Relaxed structures from a DFT study of the reaction GeH3* → GeH2* + H* (decomposition of an adsorbed fragment; the group's H moves to a surface Si atom that is three or more bonds from its site, and its Ge atom bonds to a surface P atom that is two bonds from its site) at the two atoms of one dimer (Si-GeH3 and Si-H) on otherwise clean Si(001)-2×1, with one P atom in the nearest like top site that isn't bonded to the site

They can include metastable forms and reference structures, such as a clean host or a free molecule. Learned potentials proposed many of the starting structures, and made any amorphous part.

A slab (GeH36PSi111, net moment 1 μB), relaxed in r2SCAN+rVV10 with the first 64 atoms held:
149
Lattice="15.3748 0 0 0 15.3748 0 0 0 25" pbc="T T F"
H 1.922 0.789 6
H 5.766 0.789 6
H 9.609 0.789 6
H 13.453 0.789 6
H 1.922 3.055 6
H 5.766 3.055 6
H 9.609 3.055 6
H 13.453 3.055 6
H 1.922 4.633 6
H 5.766 4.633 6
H 9.609 4.633 6
H 13.453 4.633 6
H 1.922 6.899 6
H 5.766 6.899 6
H 9.609 6.899 6
H 13.453 6.899 6
H 1.922 8.476 6
H 5.766 8.476 6
H 9.609 8.476 6
H 13.453 8.476 6
H 1.922 10.742 6
H 5.766 10.742 6
H 9.609 10.742 6
H 13.453 10.742 6
H 1.922 12.32 6
H 5.766 12.32 6
H 9.609 12.32 6
H 13.453 12.32 6
H 1.922 14.586 6
H 5.766 14.586 6
H 9.609 14.586 6
H 13.453 14.586 6
Si 1.922 1.922 6.968
Si 5.766 1.922 6.968
Si 9.609 1.922 6.968
Si 13.453 1.922 6.968
Si 1.922 5.766 6.968
Si 5.766 5.766 6.968
Si 9.609 5.766 6.968
Si 13.453 5.766 6.968
Si 1.922 9.609 6.968
Si 5.766 9.609 6.968
Si 9.609 9.609 6.968
Si 13.453 9.609 6.968
Si 1.922 13.453 6.968
Si 5.766 13.453 6.968
Si 9.609 13.453 6.968
Si 13.453 13.453 6.968
Si 0 1.922 8.327
Si 3.844 1.922 8.327
Si 7.687 1.922 8.327
Si 11.531 1.922 8.327
Si 0 5.766 8.327
Si 3.844 5.766 8.327
Si 7.687 5.766 8.327
Si 11.531 5.766 8.327
Si 0 9.609 8.327
Si 3.844 9.609 8.327
Si 7.687 9.609 8.327
Si 11.531 9.609 8.327
Si 0 13.453 8.327
Si 3.844 13.453 8.327
Si 7.687 13.453 8.327
Si 11.531 13.453 8.327
Si 3.869 0.002 9.692
Si 7.628 0 9.685
Si 15.314 -0.001 9.682
Si 3.9 3.842 9.676
Si 7.665 3.843 9.679
Si 11.592 3.845 9.676
Si 15.357 3.844 9.687
Si 3.866 7.685 9.689
Si 7.63 7.687 9.68
Si 11.558 7.689 9.678
Si 15.314 7.688 9.682
Si 3.902 11.533 9.68
Si 7.671 11.532 9.687
Si 11.585 11.53 9.69
Si 15.35 11.531 9.689
Si 11.547 15.372 9.686
Si 1.894 0 10.941
Si 1.952 3.844 10.943
Si 9.636 3.851 10.927
Si 1.894 7.687 10.942
Si 9.592 7.693 10.927
Si 1.949 11.531 10.94
Si 9.582 15.37 10.948
Si 9.63 11.529 10.96
Si 5.781 3.837 11.127
Si 13.474 3.847 11.138
Si 5.75 7.677 11.146
Si 13.429 7.691 11.143
Si 5.789 11.539 11.134
Si 13.425 15.37 11.14
Si 5.75 0.01 11.157
Si 13.471 11.527 11.152
Si 9.587 1.931 12.239
Si 9.617 5.772 12.229
Si 1.926 1.921 12.27
Si 1.924 5.766 12.271
Si 1.919 9.61 12.268
Si 9.637 9.598 12.262
Si 1.92 13.453 12.267
Si 9.604 13.453 12.29
Si 13.463 1.923 12.539
Si 5.77 5.742 12.548
Si 13.451 5.762 12.548
Si 5.751 9.614 12.531
Si 5.783 1.942 12.568
Si 13.437 9.606 12.567
Si 5.766 13.455 12.555
Si 13.448 13.453 12.559
Si 7.84 5.687 13.735
Si 7.789 9.549 13.75
Si 0.109 1.812 13.806
Si 7.846 1.948 13.783
Si 11.413 1.949 13.756
Si 3.743 2.034 13.807
Si 3.743 5.653 13.806
Si 11.395 5.782 13.759
Si 0.104 5.873 13.803
Si 0.102 9.501 13.803
Si 3.735 9.72 13.802
Si 11.395 9.655 13.811
Si 3.735 13.348 13.803
Si 11.422 13.343 13.825
Si 0.106 13.559 13.805
Si 7.783 13.585 13.827
Si 2.856 0.004 14.538
Si 0.988 3.844 14.538
Si 2.862 7.686 14.537
Si 0.991 11.529 14.538
Si 8.701 11.556 14.553
Si 10.493 15.348 14.553
Si 10.612 3.858 14.872
P 8.307 3.843 15.04
Si 8.404 7.626 14.993
Si 10.809 7.698 14.995
Si 8.278 0.08 15.219
Si 10.915 11.504 15.233
Si 3.209 3.844 15.265
Si 0.637 7.687 15.259
Si 3.216 11.533 15.264
Si 0.63 15.373 15.265
H 11.332 7.662 16.392
H 5.869 7.719 16.957
Ge 7.388 7.72 17.136
H 7.792 9.016 17.834
H 7.783 6.533 18.005

A slab (GeH36PSi111, net moment 1 μB), relaxed in r2SCAN+rVV10 with the first 64 atoms held:
149
Lattice="15.3748 0 0 0 15.3748 0 0 0 25" pbc="T T F"
H 1.922 0.789 6
H 5.766 0.789 6
H 9.609 0.789 6
H 13.453 0.789 6
H 1.922 3.055 6
H 5.766 3.055 6
H 9.609 3.055 6
H 13.453 3.055 6
H 1.922 4.633 6
H 5.766 4.633 6
H 9.609 4.633 6
H 13.453 4.633 6
H 1.922 6.899 6
H 5.766 6.899 6
H 9.609 6.899 6
H 13.453 6.899 6
H 1.922 8.476 6
H 5.766 8.476 6
H 9.609 8.476 6
H 13.453 8.476 6
H 1.922 10.742 6
H 5.766 10.742 6
H 9.609 10.742 6
H 13.453 10.742 6
H 1.922 12.32 6
H 5.766 12.32 6
H 9.609 12.32 6
H 13.453 12.32 6
H 1.922 14.586 6
H 5.766 14.586 6
H 9.609 14.586 6
H 13.453 14.586 6
Si 1.922 1.922 6.968
Si 5.766 1.922 6.968
Si 9.609 1.922 6.968
Si 13.453 1.922 6.968
Si 1.922 5.766 6.968
Si 5.766 5.766 6.968
Si 9.609 5.766 6.968
Si 13.453 5.766 6.968
Si 1.922 9.609 6.968
Si 5.766 9.609 6.968
Si 9.609 9.609 6.968
Si 13.453 9.609 6.968
Si 1.922 13.453 6.968
Si 5.766 13.453 6.968
Si 9.609 13.453 6.968
Si 13.453 13.453 6.968
Si 0 1.922 8.327
Si 3.844 1.922 8.327
Si 7.687 1.922 8.327
Si 11.531 1.922 8.327
Si 0 5.766 8.327
Si 3.844 5.766 8.327
Si 7.687 5.766 8.327
Si 11.531 5.766 8.327
Si 0 9.609 8.327
Si 3.844 9.609 8.327
Si 7.687 9.609 8.327
Si 11.531 9.609 8.327
Si 0 13.453 8.327
Si 3.844 13.453 8.327
Si 7.687 13.453 8.327
Si 11.531 13.453 8.327
Si 3.907 0.001 9.684
Si 7.668 -0.001 9.684
Si 11.589 0 9.687
Si 15.351 0.001 9.691
Si 3.86 3.844 9.682
Si 7.635 3.845 9.683
Si 11.561 3.842 9.674
Si 15.316 3.842 9.68
Si 3.906 7.686 9.683
Si 7.658 7.689 9.677
Si 11.586 7.687 9.681
Si 15.355 7.686 9.688
Si 3.866 11.531 9.688
Si 7.632 11.53 9.689
Si 11.544 11.531 9.687
Si 15.315 11.533 9.679
Si 1.951 0.001 10.941
Si 1.894 3.843 10.942
Si 9.602 3.848 10.93
Si 1.952 7.687 10.942
Si 9.622 7.692 10.926
Si 1.893 11.532 10.939
Si 9.631 15.365 10.947
Si 9.584 11.523 10.96
Si 5.796 0.003 11.147
Si 5.74 3.846 11.132
Si 13.432 3.837 11.136
Si 5.79 7.686 11.145
Si 13.471 7.683 11.142
Si 5.744 11.529 11.149
Si 13.427 11.538 11.133
Si 13.472 0.006 11.155
Si 9.643 1.924 12.24
Si 9.617 5.772 12.228
Si 1.922 1.922 12.27
Si 1.925 5.765 12.27
Si 1.922 9.611 12.268
Si 9.576 9.593 12.265
Si 9.602 13.449 12.283
Si 1.919 13.453 12.266
Si 5.763 1.936 12.548
Si 13.453 5.753 12.543
Si 13.461 9.616 12.534
Si 13.438 1.932 12.568
Si 5.771 5.754 12.551
Si 5.774 9.605 12.559
Si 5.765 13.456 12.556
Si 13.448 13.452 12.556
Si 7.829 2.047 13.743
Si 7.843 5.707 13.737
Si 3.737 1.817 13.808
Si 11.388 1.861 13.805
Si 0.103 2.032 13.805
Si 0.104 5.651 13.801
Si 11.4 5.777 13.752
Si 3.742 5.871 13.806
Si 3.739 9.503 13.802
Si 7.81 9.635 13.803
Si 11.421 9.571 13.76
Si 0.105 9.721 13.801
Si 0.105 13.345 13.803
Si 7.789 13.367 13.817
Si 3.733 13.562 13.803
Si 11.42 13.561 13.815
Si 0.985 0.002 14.538
Si 2.851 3.846 14.543
Si 0.982 7.685 14.528
Si 2.852 11.531 14.537
Si 10.489 11.557 14.54
Si 8.695 0.023 14.563
Si 10.662 3.84 14.853
P 8.348 3.867 15.047
Si 8.363 7.653 14.992
Si 10.765 7.675 14.996
Si 10.912 0.02 15.229
Si 8.279 11.506 15.225
Si 3.21 0 15.263
Si 0.626 3.843 15.267
Si 3.203 7.689 15.255
Si 0.628 11.531 15.264
H 11.327 7.682 16.378
H 5.994 7.625 17.175
Ge 7.521 7.601 17.213
H 7.983 6.331 17.918
H 8.02 8.813 17.992

A slab (GeH36PSi111, net moment 1 μB), relaxed in r2SCAN+rVV10 with the first 64 atoms held:
149
Lattice="15.3748 0 0 0 15.3748 0 0 0 25" pbc="T T F"
H 1.922 0.789 6
H 5.766 0.789 6
H 9.609 0.789 6
H 13.453 0.789 6
H 1.922 3.055 6
H 5.766 3.055 6
H 9.609 3.055 6
H 13.453 3.055 6
H 1.922 4.633 6
H 5.766 4.633 6
H 9.609 4.633 6
H 13.453 4.633 6
H 1.922 6.899 6
H 5.766 6.899 6
H 9.609 6.899 6
H 13.453 6.899 6
H 1.922 8.476 6
H 5.766 8.476 6
H 9.609 8.476 6
H 13.453 8.476 6
H 1.922 10.742 6
H 5.766 10.742 6
H 9.609 10.742 6
H 13.453 10.742 6
H 1.922 12.32 6
H 5.766 12.32 6
H 9.609 12.32 6
H 13.453 12.32 6
H 1.922 14.586 6
H 5.766 14.586 6
H 9.609 14.586 6
H 13.453 14.586 6
Si 1.922 1.922 6.968
Si 5.766 1.922 6.968
Si 9.609 1.922 6.968
Si 13.453 1.922 6.968
Si 1.922 5.766 6.968
Si 5.766 5.766 6.968
Si 9.609 5.766 6.968
Si 13.453 5.766 6.968
Si 1.922 9.609 6.968
Si 5.766 9.609 6.968
Si 9.609 9.609 6.968
Si 13.453 9.609 6.968
Si 1.922 13.453 6.968
Si 5.766 13.453 6.968
Si 9.609 13.453 6.968
Si 13.453 13.453 6.968
Si 0 1.922 8.327
Si 3.844 1.922 8.327
Si 7.687 1.922 8.327
Si 11.531 1.922 8.327
Si 0 5.766 8.327
Si 3.844 5.766 8.327
Si 7.687 5.766 8.327
Si 11.531 5.766 8.327
Si 0 9.609 8.327
Si 3.844 9.609 8.327
Si 7.687 9.609 8.327
Si 11.531 9.609 8.327
Si 0 13.453 8.327
Si 3.844 13.453 8.327
Si 7.687 13.453 8.327
Si 11.531 13.453 8.327
Si 3.869 0.002 9.692
Si 7.628 0 9.685
Si 15.314 -0.001 9.682
Si 3.9 3.842 9.675
Si 7.665 3.843 9.679
Si 11.592 3.845 9.676
Si 15.357 3.844 9.687
Si 3.866 7.685 9.689
Si 7.631 7.687 9.68
Si 11.559 7.689 9.678
Si 15.314 7.688 9.683
Si 3.902 11.533 9.679
Si 7.671 11.532 9.687
Si 11.585 11.53 9.69
Si 15.35 11.531 9.689
Si 11.547 15.372 9.686
Si 1.894 0.001 10.941
Si 1.952 3.844 10.943
Si 9.636 3.85 10.927
Si 1.894 7.687 10.942
Si 9.593 7.694 10.927
Si 1.949 11.531 10.94
Si 9.582 15.369 10.949
Si 9.63 11.529 10.96
Si 5.781 3.837 11.127
Si 13.474 3.847 11.138
Si 5.75 7.677 11.146
Si 13.429 7.691 11.143
Si 5.789 11.539 11.134
Si 13.425 15.37 11.14
Si 5.75 0.011 11.157
Si 13.471 11.527 11.152
Si 9.586 1.931 12.239
Si 9.618 5.772 12.228
Si 1.925 1.921 12.27
Si 1.924 5.766 12.271
Si 1.92 9.61 12.268
Si 9.636 9.598 12.263
Si 1.92 13.453 12.267
Si 9.603 13.453 12.29
Si 13.463 1.923 12.539
Si 5.77 5.742 12.548
Si 13.45 5.763 12.548
Si 5.751 9.614 12.531
Si 5.782 1.942 12.568
Si 13.437 9.606 12.567
Si 5.765 13.455 12.555
Si 13.447 13.453 12.56
Si 7.841 5.688 13.733
Si 0.109 1.812 13.805
Si 7.846 1.949 13.782
Si 3.743 2.034 13.807
Si 11.412 1.951 13.756
Si 3.743 5.653 13.806
Si 11.395 5.782 13.76
Si 0.104 5.872 13.802
Si 0.103 9.5 13.802
Si 7.789 9.549 13.75
Si 3.735 9.72 13.802
Si 11.395 9.655 13.812
Si 3.735 13.347 13.803
Si 11.421 13.343 13.826
Si 0.106 13.558 13.805
Si 7.782 13.585 13.827
Si 2.856 0.004 14.537
Si 0.987 3.844 14.539
Si 2.863 7.685 14.537
Si 0.991 11.528 14.537
Si 8.699 11.557 14.554
Si 10.493 15.348 14.553
Si 10.612 3.858 14.876
P 8.306 3.844 15.038
Si 8.403 7.626 14.993
Si 10.808 7.697 14.996
Si 8.278 0.08 15.218
Si 10.913 11.504 15.234
Si 3.209 3.844 15.266
Si 0.638 7.687 15.258
Si 3.217 11.533 15.264
Si 0.631 15.372 15.264
H 11.332 7.662 16.393
H 5.858 7.645 16.935
Ge 7.374 7.695 17.131
H 7.728 9 17.837
H 7.797 6.518 18

A slab (GeH36PSi111, net moment 1 μB), relaxed in r2SCAN+rVV10 with the first 64 atoms held:
149
Lattice="15.3748 0 0 0 15.3748 0 0 0 25" pbc="T T F"
H 1.922 0.789 6
H 5.766 0.789 6
H 9.609 0.789 6
H 13.453 0.789 6
H 1.922 3.055 6
H 5.766 3.055 6
H 9.609 3.055 6
H 13.453 3.055 6
H 1.922 4.633 6
H 5.766 4.633 6
H 9.609 4.633 6
H 13.453 4.633 6
H 1.922 6.899 6
H 5.766 6.899 6
H 9.609 6.899 6
H 13.453 6.899 6
H 1.922 8.476 6
H 5.766 8.476 6
H 9.609 8.476 6
H 13.453 8.476 6
H 1.922 10.742 6
H 5.766 10.742 6
H 9.609 10.742 6
H 13.453 10.742 6
H 1.922 12.32 6
H 5.766 12.32 6
H 9.609 12.32 6
H 13.453 12.32 6
H 1.922 14.586 6
H 5.766 14.586 6
H 9.609 14.586 6
H 13.453 14.586 6
Si 1.922 1.922 6.968
Si 5.766 1.922 6.968
Si 9.609 1.922 6.968
Si 13.453 1.922 6.968
Si 1.922 5.766 6.968
Si 5.766 5.766 6.968
Si 9.609 5.766 6.968
Si 13.453 5.766 6.968
Si 1.922 9.609 6.968
Si 5.766 9.609 6.968
Si 9.609 9.609 6.968
Si 13.453 9.609 6.968
Si 1.922 13.453 6.968
Si 5.766 13.453 6.968
Si 9.609 13.453 6.968
Si 13.453 13.453 6.968
Si 0 1.922 8.327
Si 3.844 1.922 8.327
Si 7.687 1.922 8.327
Si 11.531 1.922 8.327
Si 0 5.766 8.327
Si 3.844 5.766 8.327
Si 7.687 5.766 8.327
Si 11.531 5.766 8.327
Si 0 9.609 8.327
Si 3.844 9.609 8.327
Si 7.687 9.609 8.327
Si 11.531 9.609 8.327
Si 0 13.453 8.327
Si 3.844 13.453 8.327
Si 7.687 13.453 8.327
Si 11.531 13.453 8.327
Si 3.869 0.003 9.692
Si 7.628 0.001 9.685
Si 15.313 -0.001 9.682
Si 3.9 3.842 9.675
Si 7.665 3.844 9.679
Si 11.592 3.845 9.676
Si 15.357 3.844 9.687
Si 3.867 7.684 9.688
Si 7.631 7.687 9.68
Si 11.559 7.689 9.678
Si 15.314 7.687 9.682
Si 3.902 11.533 9.679
Si 7.672 11.532 9.687
Si 11.584 11.53 9.691
Si 15.349 11.531 9.689
Si 11.547 15.372 9.686
Si 1.894 0 10.941
Si 1.952 3.843 10.943
Si 9.636 3.851 10.925
Si 1.895 7.685 10.94
Si 9.593 7.695 10.927
Si 1.948 11.531 10.938
Si 9.582 15.368 10.948
Si 9.63 11.529 10.962
Si 5.78 3.838 11.127
Si 13.474 3.847 11.138
Si 5.751 7.676 11.145
Si 13.429 7.692 11.144
Si 5.789 11.539 11.133
Si 13.425 15.369 11.141
Si 5.749 0.011 11.157
Si 13.47 11.526 11.153
Si 9.584 1.931 12.237
Si 9.618 5.773 12.227
Si 1.925 1.921 12.271
Si 1.925 5.766 12.271
Si 1.92 9.609 12.263
Si 9.636 9.599 12.266
Si 1.92 13.452 12.266
Si 9.601 13.454 12.292
Si 13.463 1.923 12.539
Si 5.77 5.742 12.548
Si 13.451 5.763 12.549
Si 5.751 9.613 12.529
Si 5.781 1.942 12.568
Si 13.437 9.606 12.569
Si 5.764 13.456 12.553
Si 13.447 13.452 12.561
Si 7.842 5.689 13.731
Si 0.108 1.812 13.806
Si 7.845 1.947 13.783
Si 11.411 1.949 13.753
Si 3.742 2.034 13.808
Si 3.743 5.652 13.806
Si 11.395 5.785 13.76
Si 0.105 5.873 13.803
Si 0.107 9.499 13.8
Si 7.785 9.548 13.752
Si 3.735 9.719 13.796
Si 11.394 9.656 13.815
Si 3.735 13.349 13.8
Si 11.42 13.343 13.828
Si 0.107 13.556 13.805
Si 7.778 13.585 13.827
Si 2.856 0.005 14.538
Si 0.987 3.844 14.539
Si 2.864 7.685 14.536
Si 0.993 11.527 14.538
Si 8.689 11.557 14.555
Si 10.49 15.347 14.551
Si 10.61 3.858 14.867
P 8.306 3.845 15.038
Si 8.402 7.625 14.993
Si 10.806 7.699 14.998
Si 8.276 0.079 15.22
Si 10.901 11.506 15.233
Si 3.209 3.844 15.266
Si 0.639 7.687 15.259
Si 3.219 11.532 15.259
Si 0.632 15.371 15.261
H 11.326 7.661 16.395
H 5.873 7.397 16.946
Ge 7.37 7.656 17.131
H 7.548 9.024 17.787
H 7.947 6.58 18.043

A slab (GeH38PSi111, net moment 1 μB), relaxed in r2SCAN+rVV10 with the first 64 atoms held:
151
Lattice="15.3748 0 0 0 15.3748 0 0 0 25" pbc="T T F"
H 1.922 0.789 6
H 5.766 0.789 6
H 9.609 0.789 6
H 13.453 0.789 6
H 1.922 3.055 6
H 5.766 3.055 6
H 9.609 3.055 6
H 13.453 3.055 6
H 1.922 4.633 6
H 5.766 4.633 6
H 9.609 4.633 6
H 13.453 4.633 6
H 1.922 6.899 6
H 5.766 6.899 6
H 9.609 6.899 6
H 13.453 6.899 6
H 1.922 8.476 6
H 5.766 8.476 6
H 9.609 8.476 6
H 13.453 8.476 6
H 1.922 10.742 6
H 5.766 10.742 6
H 9.609 10.742 6
H 13.453 10.742 6
H 1.922 12.32 6
H 5.766 12.32 6
H 9.609 12.32 6
H 13.453 12.32 6
H 1.922 14.586 6
H 5.766 14.586 6
H 9.609 14.586 6
H 13.453 14.586 6
Si 1.922 1.922 6.968
Si 5.766 1.922 6.968
Si 9.609 1.922 6.968
Si 13.453 1.922 6.968
Si 1.922 5.766 6.968
Si 5.766 5.766 6.968
Si 9.609 5.766 6.968
Si 13.453 5.766 6.968
Si 1.922 9.609 6.968
Si 5.766 9.609 6.968
Si 9.609 9.609 6.968
Si 13.453 9.609 6.968
Si 1.922 13.453 6.968
Si 5.766 13.453 6.968
Si 9.609 13.453 6.968
Si 13.453 13.453 6.968
Si 0 1.922 8.327
Si 3.844 1.922 8.327
Si 7.687 1.922 8.327
Si 11.531 1.922 8.327
Si 0 5.766 8.327
Si 3.844 5.766 8.327
Si 7.687 5.766 8.327
Si 11.531 5.766 8.327
Si 0 9.609 8.327
Si 3.844 9.609 8.327
Si 7.687 9.609 8.327
Si 11.531 9.609 8.327
Si 0 13.453 8.327
Si 3.844 13.453 8.327
Si 7.687 13.453 8.327
Si 11.531 13.453 8.327
Si 3.866 0.004 9.698
Si 7.638 0.004 9.697
Si 11.534 0.005 9.703
Si 15.307 0.001 9.686
Si 3.885 3.838 9.67
Si 7.659 3.841 9.665
Si 11.608 3.83 9.657
Si 15.364 3.84 9.683
Si 3.875 7.69 9.673
Si 7.637 7.689 9.67
Si 11.58 7.7 9.66
Si 15.331 7.689 9.672
Si 3.897 11.529 9.695
Si 7.669 11.529 9.702
Si 11.546 11.527 9.716
Si 15.338 11.532 9.696
Si 1.887 -0.001 10.945
Si 9.644 3.8 10.879
Si 1.912 7.689 10.926
Si 9.614 7.735 10.888
Si 9.576 0.004 10.994
Si 1.946 3.844 10.957
Si 1.934 11.53 10.955
Si 9.596 11.526 11.033
Si 5.77 3.818 11.102
Si 13.482 3.824 11.123
Si 5.754 7.699 11.125
Si 13.451 7.7 11.122
Si 5.753 0.003 11.162
Si 5.791 11.534 11.157
Si 13.45 11.543 11.157
Si 13.422 15.373 11.152
Si 9.741 5.764 12.063
Si 1.92 1.918 12.281
Si 9.592 1.958 12.291
Si 1.981 5.778 12.255
Si 1.944 9.598 12.259
Si 9.581 9.565 12.337
Si 1.916 13.456 12.283
Si 9.591 13.467 12.348
Si 5.738 5.74 12.469
Si 13.491 5.758 12.492
Si 5.779 1.942 12.57
Si 13.446 1.926 12.561
Si 5.748 9.602 12.565
Si 13.423 9.607 12.55
Si 5.78 13.457 12.575
Si 13.428 13.463 12.584
Si 7.901 5.754 13.417
Si 0.135 5.8 13.746
Si 11.442 5.782 13.676
Si 0.102 1.799 13.825
Si 7.818 1.861 13.835
Si 11.394 1.91 13.787
Si 3.744 2.02 13.809
Si 3.751 5.708 13.8
Si 0.101 9.568 13.758
Si 11.393 9.631 13.823
Si 3.712 9.665 13.793
Si 3.742 13.356 13.806
Si 11.399 13.449 13.849
Si 0.096 13.573 13.821
Si 7.744 9.517 13.879
Si 7.778 13.627 13.871
Si 1.046 3.803 14.534
Si 1.028 11.565 14.536
Si 2.859 -0.001 14.559
Si 8.626 11.569 14.61
P 8.401 4.006 14.829
Si 10.639 0.019 14.928
Si 10.743 3.897 14.883
Si 8.447 7.457 14.941
Si 10.839 7.641 14.962
Si 0.799 7.684 15.002
Si 3.203 7.687 14.972
Si 10.857 11.528 15.116
Si 3.259 3.859 15.233
Si 3.24 11.516 15.226
Si 8.277 0.081 15.346
Si 0.631 15.372 15.285
H 11.063 3.976 16.338
H 11.35 7.533 16.361
H 0.23 7.667 16.38
H 3.707 7.688 16.379
Ge 7.756 5.676 16.483
H 6.236 5.513 16.588
H 8.411 5.415 17.845

A slab (GeH36PSi111, net moment 1 μB), relaxed in r2SCAN+rVV10 with the first 64 atoms held:
149
Lattice="15.3748 0 0 0 15.3748 0 0 0 25" pbc="T T F"
H 1.922 0.789 6
H 5.766 0.789 6
H 9.609 0.789 6
H 13.453 0.789 6
H 1.922 3.055 6
H 5.766 3.055 6
H 9.609 3.055 6
H 13.453 3.055 6
H 1.922 4.633 6
H 5.766 4.633 6
H 9.609 4.633 6
H 13.453 4.633 6
H 1.922 6.899 6
H 5.766 6.899 6
H 9.609 6.899 6
H 13.453 6.899 6
H 1.922 8.476 6
H 5.766 8.476 6
H 9.609 8.476 6
H 13.453 8.476 6
H 1.922 10.742 6
H 5.766 10.742 6
H 9.609 10.742 6
H 13.453 10.742 6
H 1.922 12.32 6
H 5.766 12.32 6
H 9.609 12.32 6
H 13.453 12.32 6
H 1.922 14.586 6
H 5.766 14.586 6
H 9.609 14.586 6
H 13.453 14.586 6
Si 1.922 1.922 6.968
Si 5.766 1.922 6.968
Si 9.609 1.922 6.968
Si 13.453 1.922 6.968
Si 1.922 5.766 6.968
Si 5.766 5.766 6.968
Si 9.609 5.766 6.968
Si 13.453 5.766 6.968
Si 1.922 9.609 6.968
Si 5.766 9.609 6.968
Si 9.609 9.609 6.968
Si 13.453 9.609 6.968
Si 1.922 13.453 6.968
Si 5.766 13.453 6.968
Si 9.609 13.453 6.968
Si 13.453 13.453 6.968
Si 0 1.922 8.327
Si 3.844 1.922 8.327
Si 7.687 1.922 8.327
Si 11.531 1.922 8.327
Si 0 5.766 8.327
Si 3.844 5.766 8.327
Si 7.687 5.766 8.327
Si 11.531 5.766 8.327
Si 0 9.609 8.327
Si 3.844 9.609 8.327
Si 7.687 9.609 8.327
Si 11.531 9.609 8.327
Si 0 13.453 8.327
Si 3.844 13.453 8.327
Si 7.687 13.453 8.327
Si 11.531 13.453 8.327
Si 3.866 0.005 9.697
Si 7.63 0.005 9.693
Si 11.531 0.007 9.703
Si 15.305 0.002 9.686
Si 3.889 3.837 9.671
Si 7.669 3.838 9.672
Si 11.618 3.829 9.656
Si 15.366 3.841 9.684
Si 3.866 7.692 9.677
Si 7.635 7.69 9.673
Si 11.575 7.702 9.664
Si 15.323 7.689 9.679
Si 3.897 11.529 9.694
Si 7.664 11.529 9.694
Si 11.557 11.525 9.706
Si 15.344 11.531 9.692
Si 1.887 0 10.942
Si 9.661 3.803 10.882
Si 1.903 7.686 10.938
Si 9.61 7.722 10.897
Si 9.565 0.022 10.99
Si 1.95 3.846 10.957
Si 1.936 11.527 10.956
Si 9.6 11.509 11.002
Si 5.775 3.823 11.103
Si 13.488 3.833 11.127
Si 5.748 7.699 11.123
Si 13.441 7.69 11.134
Si 13.457 11.534 11.148
Si 5.752 0.012 11.165
Si 13.417 0.008 11.154
Si 5.792 11.533 11.156
Si 9.767 5.756 12.082
Si 1.918 1.918 12.277
Si 9.599 1.965 12.319
Si 1.98 5.776 12.271
Si 1.945 9.597 12.27
Si 9.587 9.565 12.332
Si 1.914 13.457 12.276
Si 9.586 13.458 12.297
Si 5.745 5.744 12.47
Si 13.449 5.755 12.516
Si 5.772 1.95 12.581
Si 13.439 1.935 12.566
Si 5.75 9.603 12.565
Si 13.409 9.608 12.553
Si 5.765 13.461 12.567
Si 13.441 13.457 12.562
Si 7.909 5.743 13.404
Si 11.418 5.683 13.736
Si 0.106 5.795 13.75
Si 0.101 1.809 13.816
Si 3.736 2.029 13.814
Si 11.414 2.083 13.837
Si 3.761 5.704 13.803
Si 0.083 9.572 13.765
Si 11.384 9.633 13.837
Si 3.719 9.671 13.799
Si 3.732 13.356 13.808
Si 11.407 13.382 13.814
Si 0.098 13.57 13.815
Si 7.781 13.594 13.841
Si 7.814 1.946 13.854
Si 7.745 9.494 13.881
Si 10.547 0.055 14.548
Si 1.04 3.813 14.54
Si 1.024 11.561 14.538
Si 2.849 0.005 14.551
Si 8.668 11.546 14.593
P 8.462 4.035 14.842
Si 8.456 7.44 14.937
Si 10.854 7.615 14.95
Si 0.82 7.681 14.941
Si 3.219 7.686 14.971
Si 8.331 0.078 15.244
Si 3.255 3.864 15.241
Si 3.239 11.519 15.234
Si 10.886 11.523 15.196
Si 0.622 0.002 15.275
Si 10.831 3.935 15.268
H 11.343 7.552 16.359
H 3.709 7.688 16.381
H 6.148 5.547 16.468
Ge 7.678 5.663 16.453
H 8.25 5.429 17.855
